Relaxed crystal structures

TlAgHgSe3 (Cm), relaxed in HSE06:
{"group": "Cm", "cell": {"a": 14.482, "b": 4.355, "c": 6.194, "beta": 115.37}, "sites": [["Tl", "2a", 0, 0, 0], ["Ag", "2a", 0.3371, 0, 0.3555], ["Hg", "2a", 0.6742, 0, 0.6884], ["Se", "2a", 0.171, 0, 0.9371], ["Se", "2a", 0.5028, 0, 0.2667], ["Se", "2a", 0.8349, 0, 0.5941]]}

AgCdInSe3 (Cm), relaxed in HSE06:
{"group": "Cm", "cell": {"a": 14.332, "b": 4.293, "c": 6.173, "beta": 115.54}, "sites": [["Ag", "2a", 0, 0, 0], ["Cd", "2a", 0.3346, 0, 0.3309], ["In", "2a", 0.6632, 0, 0.6452], ["Se", "2a", 0.1665, 0, 0.9014], ["Se", "2a", 0.4999, 0, 0.2497], ["Se", "2a", 0.83, 0, 0.5795]]}

AgZnInSe3 (Cm), relaxed in HSE06:
{"group": "Cm", "cell": {"a": 13.981, "b": 4.172, "c": 6.041, "beta": 115.62}, "sites": [["Ag", "2a", 0, 0, 0], ["Zn", "2a", 0.3403, 0, 0.3434], ["In", "2a", 0.6697, 0, 0.6597], ["Se", "2a", 0.1791, 0, 0.9349], ["Se", "2a", 0.497, 0, 0.2666], ["Se", "2a", 0.8333, 0, 0.5619]]}

AgZnGaSe3 (Cm), relaxed in HSE06:
{"group": "Cm", "cell": {"a": 13.638, "b": 4.03, "c": 5.948, "beta": 115.91}, "sites": [["Ag", "2a", 0, 0, 0], ["Zn", "2a", 0.3322, 0, 0.3428], ["Ga", "2a", 0.6639, 0, 0.6567], ["Se", "2a", 0.1753, 0, 0.912], ["Se", "2a", 0.4983, 0, 0.287], ["Se", "2a", 0.821, 0, 0.5692]]}

AgMgGaSe3 (Cm), relaxed in HSE06:
{"group": "Cm", "cell": {"a": 13.854, "b": 4.087, "c": 6.047, "beta": 116.07}, "sites": [["Ag", "2a", 0, 0, 0], ["Mg", "2a", 0.3282, 0, 0.3355], ["Ga", "2a", 0.6603, 0, 0.6473], ["Se", "2a", 0.1679, 0, 0.8932], ["Se", "2a", 0.4996, 0, 0.2792], ["Se", "2a", 0.8187, 0, 0.5791]]}
